Relaxed structures: R-3m Bi2Se3(0001) on C2221 Y3TaO7(110)

6 cells of Bi2Se3(0001) on 2 of Y3TaO7(110), with [10-10] along [001]; the film is strained by +3.4% and +3.3% in the plane and −3.5% along its normal. The learned potential PET-MAD placed the film on the substrate, for up to three pairs of terminations. DFT then relaxed up to 6 Å on each side of the interface, with the rest of the substrate held and the rest of the film rigid, and the same atoms of each slab alone.

The interface (36 Bi, 84 O, 54 Se, 12 Ta and 36 Y atoms), relaxed in r2SCAN+rVV10:
222
Lattice="0 7.4245 0 -12.8481 0 0 0 0 60.48" pbc="T T F"
O -9.116 2.911 7.551
O -2.692 2.911 7.551
O -6.574 3.998 8.724
O -0.15 3.998 8.724
O -6.636 7.154 8.71
O -0.212 7.154 8.71
O -9.013 5.577 8.819
O -2.589 5.577 8.819
O -10.273 0.383 8.989
O -3.849 0.383 8.989
Ta -8.492 3.655 9.022
Ta -2.068 3.655 9.022
Y -11.876 1.955 9.159
Y -5.452 1.955 9.159
Y -11.462 5.593 9.162
Y -5.038 5.593 9.162
Ta -8.443 7.366 9.347
Ta -2.019 7.366 9.347
O -7.814 1.823 9.693
O -1.39 1.823 9.693
O -10.462 3.604 9.772
O -4.038 3.604 9.772
O -8.305 3.871 11.225
O -1.881 3.871 11.225
O -8.434 7.16 11.192
O -2.01 7.16 11.192
O -11.773 1.746 11.288
O -5.349 1.746 11.288
O -11.733 5.653 11.344
O -5.309 5.653 11.344
Y -7.485 1.853 12.011
Y -1.061 1.853 12.011
Y -10.441 3.727 12.012
Y -4.017 3.727 12.012
Y -7.357 5.468 12.42
Y -0.933 5.468 12.42
Y -10.739 0 12.467
Y -4.315 0 12.467
O -9.542 1.867 13.037
O -3.118 1.867 13.037
O -9.446 5.568 13.091
O -3.022 5.568 13.091
O -6.532 0.188 13.296
O -0.108 0.188 13.296
O -6.658 3.405 13.392
O -0.234 3.405 13.392
O -10.857 7.236 14.79
O -4.433 7.236 14.79
O -10.906 4.02 14.94
O -4.482 4.02 14.94
O -6.94 5.568 14.875
O -0.516 5.568 14.875
Ta -12.794 0 15.29
Ta -6.37 0 15.29
Y -9.802 1.91 15.282
Y -3.378 1.91 15.282
Ta -12.786 3.712 15.278
Ta -6.362 3.712 15.278
Y -9.354 5.622 15.286
Y -2.93 5.622 15.286
O -8.249 0.308 15.628
O -1.825 0.308 15.628
O -12.216 1.856 15.693
O -5.792 1.856 15.693
O -8.299 3.524 15.778
O -1.875 3.524 15.778
O -12.498 7.117 17.176
O -6.074 7.117 17.176
O -12.624 3.9 17.272
O -6.2 3.9 17.272
O -9.71 1.856 17.477
O -3.286 1.856 17.477
O -9.627 5.568 17.535
O -3.203 5.568 17.535
Y -11.814 1.802 18.108
Y -5.39 1.802 18.108
Y -8.414 3.712 18.16
Y -1.99 3.712 18.16
Y -8.64 0 18.478
Y -2.216 0 18.478
Y -11.663 5.515 18.53
Y -5.239 5.515 18.53
O -7.426 1.856 19.103
O -1.002 1.856 19.103
O -7.343 5.568 19.161
O -0.919 5.568 19.161
O -10.853 0.188 19.366
O -4.429 0.188 19.366
O -10.979 3.405 19.462
O -4.555 3.405 19.462
O -8.759 7.235 20.826
O -2.342 3.95 20.911
O -8.77 3.98 20.897
O -11.261 5.57 20.946
O -4.825 5.562 20.942
O -2.349 7.216 20.928
Ta -10.694 0.005 21.343
Y -7.738 1.915 21.31
Ta -4.214 3.701 21.337
Y -7.266 5.596 21.339
Ta -4.29 7.42 21.349
Y -1.265 1.918 21.403
Ta -10.631 3.721 21.352
Y -0.831 5.569 21.366
O -6.185 0.307 21.742
O -10.142 1.849 21.726
O -3.706 1.831 21.794
O -12.548 3.498 21.838
O -6.155 3.472 21.76
O -12.58 0.261 21.877
O -10.235 7.092 23.17
O -4.038 3.956 23.314
O -4.15 7.051 23.275
O -10.338 3.894 23.352
O -7.689 2.008 23.505
O -1.195 5.412 23.545
O -7.489 5.492 23.533
O -1.307 2.122 23.581
Y -6.231 3.651 24.046
Y -3.31 1.623 24.229
Y -12.544 3.716 24.165
Y -6.565 0.121 24.287
Y -9.698 1.606 24.251
Y -0.127 7.42 24.419
Y -3.131 5.59 24.584
Y -9.561 5.639 24.66
O -11.733 1.767 24.892
O -5.337 1.856 24.891
O -11.729 5.667 25.07
O -2.237 0.013 25.186
O -8.492 0.052 25.243
O -5.342 5.325 25.462
Se -8.218 3.766 26.87
Se -2.855 3.74 27.057
Se -5.543 0.258 27.543
Bi -5.535 4.915 27.486
Se -11.943 3.704 27.597
Se -9.956 0.096 27.662
Se -1.016 0.102 27.675
Bi -9.828 4.999 28.932
Bi -1.156 5.024 28.955
Bi -7.702 1.189 29.113
Bi -3.354 1.232 29.17
Bi -11.927 1.279 29.217
Se -5.476 2.542 30.806
Se -7.649 6.365 30.775
Se -3.358 6.369 30.796
Se -9.687 2.615 30.933
Se -1.322 2.588 30.916
Se -11.895 6.179 30.905
Bi -9.779 0.09 32.733
Bi -5.496 0.09 32.733
Bi -1.214 0.09 32.733
Bi -11.92 3.802 32.733
Bi -7.638 3.802 32.733
Bi -3.355 3.802 32.733
Se -11.92 1.328 34.22
Se -7.637 1.328 34.22
Se -3.355 1.328 34.22
Se -9.779 5.04 34.22
Se -5.496 5.04 34.22
Se -1.213 5.04 34.22
Se -9.778 2.564 36.89
Se -5.495 2.564 36.89
Se -1.213 2.564 36.89
Se -11.919 6.276 36.89
Se -7.637 6.276 36.89
Se -3.354 6.276 36.89
Bi -9.778 0.089 38.378
Bi -5.495 0.089 38.378
Bi -1.212 0.089 38.378
Bi -11.919 3.801 38.378
Bi -7.636 3.801 38.378
Bi -3.354 3.801 38.378
Se -11.92 1.327 40.253
Se -7.637 1.327 40.253
Se -3.354 1.327 40.253
Se -9.778 5.039 40.253
Se -5.496 5.039 40.253
Se -1.213 5.039 40.253
Bi -9.779 2.565 42.13
Bi -5.496 2.565 42.13
Bi -1.214 2.565 42.13
Bi -11.92 6.277 42.13
Bi -7.638 6.277 42.13
Bi -3.355 6.277 42.13
Se -9.779 0.09 43.617
Se -5.496 0.09 43.617
Se -1.213 0.09 43.617
Se -11.92 3.803 43.617
Se -7.637 3.803 43.617
Se -3.355 3.803 43.617
Se -11.919 1.326 46.287
Se -7.637 1.326 46.287
Se -3.354 1.326 46.287
Se -9.778 5.039 46.287
Se -5.495 5.039 46.287
Se -1.213 5.039 46.287
Bi -9.778 2.564 47.775
Bi -5.495 2.564 47.775
Bi -1.212 2.564 47.775
Bi -11.919 6.276 47.775
Bi -7.636 6.276 47.775
Bi -3.354 6.276 47.775
Se -9.773 0.086 49.632
Se -5.49 0.086 49.632
Se -1.208 0.086 49.632
Se -11.914 3.799 49.632
Se -7.632 3.799 49.632
Se -3.349 3.799 49.632
Bi -11.914 1.323 51.519
Bi -7.631 1.323 51.519
Bi -3.348 1.323 51.519
Bi -9.772 5.035 51.519
Bi -5.49 5.035 51.519
Bi -1.207 5.035 51.519
Se -9.77 2.56 52.98
Se -5.487 2.56 52.98
Se -1.204 2.56 52.98
Se -11.911 6.272 52.98
Se -7.628 6.272 52.98
Se -3.346 6.272 52.98

The strained slab of R-3m Bi2Se3(0001) alone (36 Bi and 54 Se atoms), relaxed in r2SCAN+rVV10:
90
Lattice="0 7.4245 0 -12.8481 0 0 0 0 40.32" pbc="T T F"
Se -9.783 0.106 7.411
Se -5.5 0.106 7.411
Se -1.218 0.106 7.411
Se -11.924 3.818 7.411
Se -7.642 3.818 7.411
Se -3.359 3.818 7.411
Bi -11.924 1.34 8.886
Bi -7.641 1.34 8.886
Bi -3.359 1.34 8.886
Bi -9.783 5.052 8.886
Bi -5.5 5.052 8.886
Bi -1.217 5.052 8.886
Se -9.783 2.576 10.764
Se -5.501 2.576 10.764
Se -1.218 2.576 10.764
Se -11.925 6.289 10.764
Se -7.642 6.289 10.764
Se -3.359 6.289 10.764
Bi -9.785 0.097 12.639
Bi -5.503 0.097 12.639
Bi -1.22 0.097 12.639
Bi -11.927 3.809 12.639
Bi -7.644 3.809 12.639
Bi -3.361 3.809 12.639
Se -11.927 1.335 14.126
Se -7.644 1.335 14.126
Se -3.361 1.335 14.126
Se -9.785 5.047 14.126
Se -5.502 5.047 14.126
Se -1.22 5.047 14.126
Se -9.784 2.571 16.796
Se -5.502 2.571 16.796
Se -1.219 2.571 16.796
Se -11.926 6.283 16.796
Se -7.643 6.283 16.796
Se -3.36 6.283 16.796
Bi -9.784 0.096 18.284
Bi -5.502 0.096 18.284
Bi -1.219 0.096 18.284
Bi -11.925 3.809 18.284
Bi -7.643 3.809 18.284
Bi -3.36 3.809 18.284
Se -11.926 1.334 20.159
Se -7.643 1.334 20.159
Se -3.361 1.334 20.159
Se -9.785 5.046 20.159
Se -5.502 5.046 20.159
Se -1.219 5.046 20.159
Bi -9.785 2.572 22.036
Bi -5.503 2.572 22.036
Bi -1.22 2.572 22.036
Bi -11.927 6.284 22.036
Bi -7.644 6.284 22.036
Bi -3.361 6.284 22.036
Se -9.785 0.098 23.523
Se -5.502 0.098 23.523
Se -1.22 0.098 23.523
Se -11.927 3.81 23.523
Se -7.644 3.81 23.523
Se -3.361 3.81 23.523
Se -11.926 1.334 26.193
Se -7.643 1.334 26.193
Se -3.36 1.334 26.193
Se -9.784 5.046 26.193
Se -5.502 5.046 26.193
Se -1.219 5.046 26.193
Bi -9.784 2.571 27.681
Bi -5.502 2.571 27.681
Bi -1.219 2.571 27.681
Bi -11.925 6.283 27.681
Bi -7.643 6.283 27.681
Bi -3.36 6.283 27.681
Se -9.779 0.094 29.538
Se -5.497 0.094 29.538
Se -1.214 0.094 29.538
Se -11.921 3.806 29.538
Se -7.638 3.806 29.538
Se -3.355 3.806 29.538
Bi -11.92 1.33 31.426
Bi -7.637 1.33 31.426
Bi -3.355 1.33 31.426
Bi -9.779 5.042 31.426
Bi -5.496 5.042 31.426
Bi -1.213 5.042 31.426
Se -9.776 2.567 32.886
Se -5.494 2.567 32.886
Se -1.211 2.567 32.886
Se -11.918 6.279 32.886
Se -7.635 6.279 32.886
Se -3.352 6.279 32.886

The interface (36 Bi, 84 O, 54 Se, 12 Ta and 36 Y atoms), relaxed in r2SCAN+rVV10:
222
Lattice="0 7.4245 0 -12.8481 0 0 0 0 60.48" pbc="T T F"
O -10.548 3.737 7.912
O -4.124 3.737 7.912
O -7.382 1.874 8.06
O -0.958 1.874 8.06
O -7.415 5.501 8.268
O -0.991 5.501 8.268
Y -9.498 1.954 8.619
Y -3.074 1.954 8.619
Y -12.584 3.684 8.766
Y -6.16 3.684 8.766
Y -9.423 5.281 9.029
Y -2.999 5.281 9.029
Y -6.603 7.416 9.107
Y -0.179 7.416 9.107
O -11.442 5.785 9.649
O -5.018 5.785 9.649
O -11.543 1.722 9.68
O -5.119 1.722 9.68
O -8.778 0.171 9.887
O -2.354 0.171 9.887
O -8.801 3.376 10.043
O -2.377 3.376 10.043
O -6.569 3.981 11.425
O -0.145 3.981 11.425
O -6.606 7.205 11.422
O -0.182 7.205 11.422
O -9.032 5.548 11.496
O -2.607 5.548 11.496
Y -11.466 5.624 11.848
Y -5.042 5.624 11.848
Y -11.878 1.871 11.864
Y -5.454 1.871 11.864
Ta -8.446 3.713 11.916
Ta -2.022 3.713 11.916
Ta -8.531 7.417 11.891
Ta -2.107 7.417 11.891
O -10.393 0.242 12.337
O -3.969 0.242 12.337
O -7.907 1.852 12.302
O -1.483 1.852 12.302
O -10.393 3.516 12.385
O -3.97 3.516 12.385
O -8.177 7.117 13.775
O -1.753 7.117 13.775
O -8.303 3.9 13.871
O -1.879 3.9 13.871
O -11.813 1.856 14.076
O -5.388 1.856 14.076
O -11.73 5.568 14.135
O -5.306 5.568 14.135
Y -7.493 1.802 14.707
Y -1.069 1.802 14.707
Y -10.516 3.712 14.76
Y -4.092 3.712 14.76
Y -10.742 0 15.077
Y -4.318 0 15.077
Y -7.341 5.515 15.129
Y -0.917 5.515 15.129
O -9.528 1.856 15.702
O -3.105 1.856 15.702
O -9.446 5.568 15.761
O -3.022 5.568 15.761
O -6.532 0.188 15.965
O -0.108 0.188 15.965
O -6.658 3.405 16.061
O -0.234 3.405 16.061
O -6.94 5.568 17.545
O -0.516 5.568 17.545
O -10.857 7.236 17.459
O -4.433 7.236 17.459
O -10.906 4.02 17.61
O -4.482 4.02 17.61
Ta -12.786 3.712 17.947
Ta -6.362 3.712 17.947
Ta -12.794 0 17.96
Ta -6.37 0 17.96
Y -9.802 1.91 17.951
Y -3.378 1.91 17.951
Y -9.354 5.622 17.956
Y -2.93 5.622 17.956
O -8.249 0.308 18.297
O -1.825 0.308 18.297
O -12.216 1.856 18.362
O -5.792 1.856 18.362
O -8.299 3.524 18.448
O -1.875 3.524 18.448
O -12.498 7.117 19.846
O -6.074 7.117 19.846
O -12.624 3.9 19.942
O -6.2 3.9 19.942
O -9.725 1.825 20.131
O -3.277 1.811 20.135
O -9.621 5.594 20.19
O -3.167 5.574 20.202
Y -11.81 1.774 20.803
Y -5.381 1.763 20.785
Y -8.42 3.71 20.778
Y -1.995 3.684 20.785
Y -8.656 0.014 21.168
Y -5.241 5.546 21.185
Y -11.668 5.56 21.21
Y -2.241 7.401 21.252
O -7.432 1.93 21.837
O -1.015 1.874 21.896
O -7.355 5.463 21.895
O -4.403 0.147 21.997
O -10.845 0.172 22.025
O -10.704 3.492 22.002
O -4.275 3.472 21.958
O -0.929 5.469 21.963
O -8.694 7.287 23.402
O -4.878 5.529 23.527
O -11.275 5.555 23.571
O -2.302 7.197 23.589
Ta -4.284 3.632 23.807
Ta -10.715 3.672 23.859
Y -1.285 1.841 24.148
Y -7.744 1.907 24.094
O -8.861 4.096 24.145
Y -7.252 5.644 24.058
Y -0.794 5.577 24.134
Ta -10.639 7.401 24.078
Ta -4.293 7.384 24.077
O -3.706 1.832 24.219
O -2.457 4.065 24.161
O -6.164 0.344 24.267
O -10.187 1.87 24.27
O -12.572 3.422 24.296
O -6.102 3.406 24.341
O -12.521 0.261 24.386
O -9.856 6.93 25.709
O -4.042 6.844 25.823
Se -11.323 4.87 26.995
Se -6.835 5.381 27.049
Se -8.605 1.954 27.114
Se -0.482 1.514 27.201
Se -4.607 2.091 27.233
Se -2.16 5.13 27.197
Bi -9.186 6.652 27.774
Bi -4.496 6.753 27.929
Bi -10.973 2.806 28.742
Bi -0.321 6.514 28.744
Bi -2.404 2.838 28.815
Bi -6.686 2.868 28.94
Se -2.396 0.264 30.444
Se -6.661 0.439 30.412
Se -8.99 4.115 30.444
Se -10.951 0.305 30.508
Se -0.176 4.045 30.518
Se -4.515 4.167 30.566
Bi -8.827 1.595 32.366
Bi -4.544 1.595 32.366
Bi -0.262 1.595 32.366
Bi -10.968 5.307 32.366
Bi -6.686 5.307 32.366
Bi -2.403 5.307 32.366
Se -10.968 2.832 33.853
Se -6.685 2.832 33.853
Se -2.403 2.832 33.853
Se -8.827 6.545 33.853
Se -4.544 6.545 33.853
Se -0.261 6.545 33.853
Se -10.967 0.356 36.523
Se -6.685 0.356 36.523
Se -2.402 0.356 36.523
Se -8.826 4.068 36.523
Se -4.543 4.068 36.523
Se -0.261 4.068 36.523
Bi -8.826 1.594 38.011
Bi -4.543 1.594 38.011
Bi -0.26 1.594 38.011
Bi -10.967 5.306 38.011
Bi -6.684 5.306 38.011
Bi -2.402 5.306 38.011
Se -10.968 2.831 39.886
Se -6.685 2.831 39.886
Se -2.402 2.831 39.886
Se -8.826 6.543 39.886
Se -4.544 6.543 39.886
Se -0.261 6.543 39.886
Bi -10.968 0.357 41.763
Bi -6.686 0.357 41.763
Bi -2.403 0.357 41.763
Bi -8.827 4.069 41.763
Bi -4.544 4.069 41.763
Bi -0.262 4.069 41.763
Se -8.827 1.595 43.25
Se -4.544 1.595 43.25
Se -0.261 1.595 43.25
Se -10.968 5.307 43.25
Se -6.685 5.307 43.25
Se -2.403 5.307 43.25
Se -10.967 2.831 45.92
Se -6.685 2.831 45.92
Se -2.402 2.831 45.92
Se -8.826 6.543 45.92
Se -4.543 6.543 45.92
Se -0.261 6.543 45.92
Bi -10.967 0.356 47.408
Bi -6.684 0.356 47.408
Bi -2.402 0.356 47.408
Bi -8.826 4.068 47.408
Bi -4.543 4.068 47.408
Bi -0.26 4.068 47.408
Se -8.821 1.591 49.265
Se -4.538 1.591 49.265
Se -0.256 1.591 49.265
Se -10.962 5.303 49.265
Se -6.679 5.303 49.265
Se -2.397 5.303 49.265
Bi -10.962 2.827 51.152
Bi -6.679 2.827 51.152
Bi -2.396 2.827 51.152
Bi -8.82 6.54 51.152
Bi -4.538 6.54 51.152
Bi -0.255 6.54 51.152
Se -10.959 0.352 52.613
Se -6.676 0.352 52.613
Se -2.394 0.352 52.613
Se -8.818 4.064 52.613
Se -4.535 4.064 52.613
Se -0.252 4.064 52.613
